Relaxed crystal structures

Ge3MoO6 (C2221), relaxed in r2SCAN+U:
{"group": "C222_1", "cell": {"a": 5.082, "b": 8.61, "c": 13.613}, "sites": [["Ge", "4b", 0, 0.1581, 0.25], ["Ge", "8c", 0.0058, 0.1697, 0.8993], ["Mo", "4b", 0, 0.4972, 0.25], ["O", "8c", 0.1508, 0.0022, 0.3296], ["O", "8c", 0.1601, 0.3179, 0.3267], ["O", "8c", 0.1847, 0.3416, 0.6727]]}

Ge3MoO6 (R-3), relaxed in r2SCAN+U:
{"group": "R-3", "cell": {"a": 5.086, "c": 37.7}, "sites": [["Ge", "6c", 0, 0, 0.0321], ["Ge", "6c", 0, 0, 0.1303], ["Ge", "6c", 0, 0, 0.2545], ["Mo", "6c", 0, 0, 0.4097], ["O", "18f", 0.3512, 0.0325, 0.0468], ["O", "18f", 0.3478, 0.3206, 0.1042]]}

Ge3MoO6 (R-3), relaxed in r2SCAN+U:
{"group": "R-3", "cell": {"a": 5.137, "c": 40.526}, "sites": [["Ge", "6c", 0, 0, 0.0457], ["Ge", "6c", 0, 0, 0.1054], ["Ge", "6c", 0, 0, 0.4701], ["Mo", "6c", 0, 0, 0.3333], ["O", "18f", 0.3231, -0.0003, 0.03], ["O", "18f", 0.3024, 0.3333, 0.1211]]}

Ge2O3 (R-3c), relaxed in r2SCAN+U:
{"group": "R-3c", "cell": {"a": 5.141, "c": 22.16}, "sites": [["Ge", "12c", 0, 0, 0.0547], ["O", "18e", 0.3646, 0, 0.25]]}

Ge3MoO6 (Pmn21), relaxed in r2SCAN+U:
{"group": "Pmn2_1", "cell": {"a": 2.917, "b": 65.89, "c": 4.53}, "sites": [["Ge", "2a", 0, 0.0164, -0.0002], ["Ge", "2a", 0, 0.9509, -0.0002], ["Ge", "2a", 0, 0.0818, -0.0002], ["Ge", "2a", 0, 0.8855, -0.0002], ["Ge", "2a", 0, 0.1472, -0.0002], ["Ge", "2a", 0, 0.8201, -0.0003], ["Ge", "2a", 0, 0.2126, 0], ["Ge", "2a", 0, 0.7547, -0.0006], ["Ge", "2a", 0, 0.5611, 0.7706], ["Ge", "2a", 0, 0.4372, 0.7808], ["Ge", "2a", 0, 0.5223, 0.769], ["Ge", "2a", 0, 0.4825, 0.7679], ["Mo", "2a", 0, 0.2807, -0.0063], ["Mo", "2a", 0, 0.6811, -0.0082], ["Mo", "2a", 0, 0.3573, -0.0082], ["Mo", "2a", 0, 0.6048, -0.0063], ["O", "2a", 0, 0.0359, 0.314], ["O", "2a", 0, 0.9969, 0.6855], ["O", "2a", 0, 0.9704, 0.314], ["O", "2a", 0, 0.9314, 0.6855], ["O", "2a", 0, 0.1013, 0.3141], ["O", "2a", 0, 0.0623, 0.6855], ["O", "2a", 0, 0.905, 0.314], ["O", "2a", 0, 0.866, 0.6854], ["O", "2a", 0, 0.1667, 0.3142], ["O", "2a", 0, 0.1277, 0.6855], ["O", "2a", 0, 0.8396, 0.3141], ["O", "2a", 0, 0.8006, 0.6852], ["O", "2a", 0, 0.2322, 0.3116], ["O", "2a", 0, 0.1931, 0.6853], ["O", "2a", 0, 0.7742, 0.3139], ["O", "2a", 0, 0.734, 0.7192], ["O", "2a", 0, 0.3043, 0.2577], ["O", "2a", 0, 0.2583, 0.6916], ["O", "2a", 0, 0.7046, 0.2606], ["O", "2a", 0, 0.6574, 0.723], ["O", "2a", 0, 0.3806, 0.2524], ["O", "2a", 0, 0.3334, 0.7253], ["O", "2a", 0, 0.6292, 0.2543], ["O", "2a", 0, 0.4096, 0.7552]]}

Ge3MoO6 (Ia-3), relaxed in r2SCAN+U:
{"group": "Ia-3", "cell": {"a": 12.728}, "sites": [["Ge", "24d", 0.1537, 0, 0.25], ["Ge", "24d", 0.3787, 0, 0.25], ["Mo", "8a", 0, 0, 0], ["Mo", "8b", 0.25, 0.25, 0.25], ["O", "48e", 0.0543, 0.0617, 0.6486], ["O", "48e", 0.785, 0.2729, 0.5897]]}

Ge4Mo2O9 (Pbam), relaxed in r2SCAN+U:
{"group": "Pbam", "cell": {"a": 8.317, "b": 8.428, "c": 5.904}, "sites": [["Ge", "4g", 0.2037, 0.206, 0], ["Ge", "4h", 0.3609, 0.3433, 0.5], ["Mo", "4f", 0, 0.5, 0.2571], ["O", "2b", 0, 0, 0.5], ["O", "8i", 0.3764, 0.2249, 0.2525], ["O", "4h", 0.1625, 0.4105, 0.5], ["O", "4g", 0.1527, 0.4199, 0]]}

Ge3MoO6 (P312), relaxed in r2SCAN+U:
{"group": "P312", "cell": {"a": 5.151, "c": 11.978}, "sites": [["Ge", "1a", 0, 0, 0], ["Ge", "1c", "1/3", "2/3", 0], ["Ge", "2i", "2/3", "1/3", 0.144], ["Ge", "2i", "2/3", "1/3", 0.3465], ["Mo", "1b", 0, 0, 0.5], ["Mo", "1d", "1/3", "2/3", 0.5], ["O", "6l", 0.0178, 0.3849, 0.0947], ["O", "6l", 0.3437, 0.0106, 0.6011]]}

CdGe5Mo2O12 (P312), relaxed in r2SCAN+U:
{"group": "P312", "cell": {"a": 5.147, "c": 11.942}, "sites": [["Cd", "1a", 0, 0, 0], ["Ge", "1c", "1/3", "2/3", 0], ["Ge", "2i", "2/3", "1/3", 0.1432], ["Ge", "2i", "2/3", "1/3", 0.3459], ["Mo", "1b", 0, 0, 0.5], ["Mo", "1d", "1/3", "2/3", 0.5], ["O", "6l", 0.0183, 0.3845, 0.0949], ["O", "6l", 0.3437, 0.0106, 0.6015]]}

Ge3MoO6 (P-31c), relaxed in r2SCAN+U:
{"group": "P-31c", "cell": {"a": 5.138, "c": 27.032}, "sites": [["Ge", "4e", 0, 0, 0.0684], ["Ge", "4e", 0, 0, 0.1581], ["Ge", "4f", "1/3", "2/3", 0.2051], ["Mo", "4f", "1/3", "2/3", 0], ["O", "12i", 0.3231, -0.0003, 0.045], ["O", "12i", 0.3018, 0.3331, 0.1816]]}

Ge3MoO6 (P-1), relaxed in r2SCAN+U:
{"group": "P-1", "cell": {"a": 5.109, "b": 5.118, "c": 13.677, "alpha": 79.23, "beta": 88.73, "gamma": 60.19}, "sites": [["Ge", "2i", 0.028, 0.3824, 0.0878], ["Ge", "2i", 0.3971, 0.6493, 0.1816], ["Ge", "2i", 0.4651, 0.5869, 0.3611], ["Mo", "2i", 0.1654, 0.1668, 0.4999], ["O", "2i", 0.0998, 0.5735, 0.1689], ["O", "2i", 0.153, 0.8825, 0.4075], ["O", "2i", 0.1998, 0.4415, 0.5916], ["O", "2i", 0.2931, 0.6319, 0.8688], ["O", "2i", 0.3197, 0.9974, 0.1032], ["O", "2i", 0.4783, 0.2328, 0.4101]]}

Ge3MoO6 (P-1), relaxed in r2SCAN+U:
{"group": "P-1", "cell": {"a": 4.578, "b": 5.429, "c": 10.487, "alpha": 101.57, "beta": 90.44, "gamma": 89.35}, "sites": [["Ge", "2i", 0.0148, 0.3295, 0.137], ["Ge", "2i", 0.4883, 0.8129, 0.1376], ["Ge", "2i", 0.4942, 0.4042, 0.6222], ["Mo", "2i", -0.0004, 0.902, 0.6214], ["O", "2i", 0.191, 0.0502, 0.1967], ["O", "2i", 0.1994, 0.6344, 0.6963], ["O", "2i", 0.2141, 0.8288, 0.4446], ["O", "2i", 0.3103, 0.1512, 0.6949], ["O", "2i", 0.3141, 0.3485, 0.4534], ["O", "2i", 0.3138, 0.5495, 0.2114]]}

Ge2O3 (P21/c), relaxed in r2SCAN+U:
{"group": "P2_1/c", "cell": {"a": 10.375, "b": 4.486, "c": 5.305, "beta": 102.33}, "sites": [["Ge", "4e", 0.1173, 0.0048, 0.3988], ["Ge", "4e", 0.355, 0.5068, 0.6814], ["O", "4e", 0.0476, 0.6928, 0.1555], ["O", "4e", 0.1893, 0.197, 0.1472], ["O", "4e", 0.2849, 0.6793, 0.9564]]}

Ge3MoO6 (P-1), relaxed in r2SCAN+U+rVV10:
{"group": "P-1", "cell": {"a": 5.075, "b": 5.063, "c": 13.558, "alpha": 79.08, "beta": 88.45, "gamma": 60.43}, "sites": [["Ge", "2i", 0.0273, 0.3657, 0.0865], ["Ge", "2i", 0.3962, 0.6323, 0.1798], ["Ge", "2i", 0.467, 0.5881, 0.3588], ["Mo", "2i", 0.1636, 0.1675, 0.4998], ["O", "2i", 0.1048, 0.5396, 0.1742], ["O", "2i", 0.1529, 0.8852, 0.4051], ["O", "2i", 0.1977, 0.4397, 0.5938], ["O", "2i", 0.2946, 0.6545, 0.8708], ["O", "2i", 0.3121, 0.9773, 0.0948], ["O", "2i", 0.4801, 0.2313, 0.4096]]}

Ge3MoO6 (P-1), relaxed in r2SCAN+U+rVV10:
{"group": "P-1", "cell": {"a": 4.55, "b": 5.421, "c": 10.258, "alpha": 101.5, "beta": 90.48, "gamma": 89.36}, "sites": [["Ge", "2i", 0.013, 0.3296, 0.1286], ["Ge", "2i", 0.4884, 0.8136, 0.1295], ["Ge", "2i", 0.4947, 0.4043, 0.6251], ["Mo", "2i", 0.9998, 0.9016, 0.6239], ["O", "2i", 0.1921, 0.052, 0.1905], ["O", "2i", 0.2012, 0.6344, 0.7009], ["O", "2i", 0.2146, 0.8287, 0.4436], ["O", "2i", 0.3102, 0.1512, 0.6991], ["O", "2i", 0.3129, 0.349, 0.4527], ["O", "2i", 0.3108, 0.5514, 0.205]]}
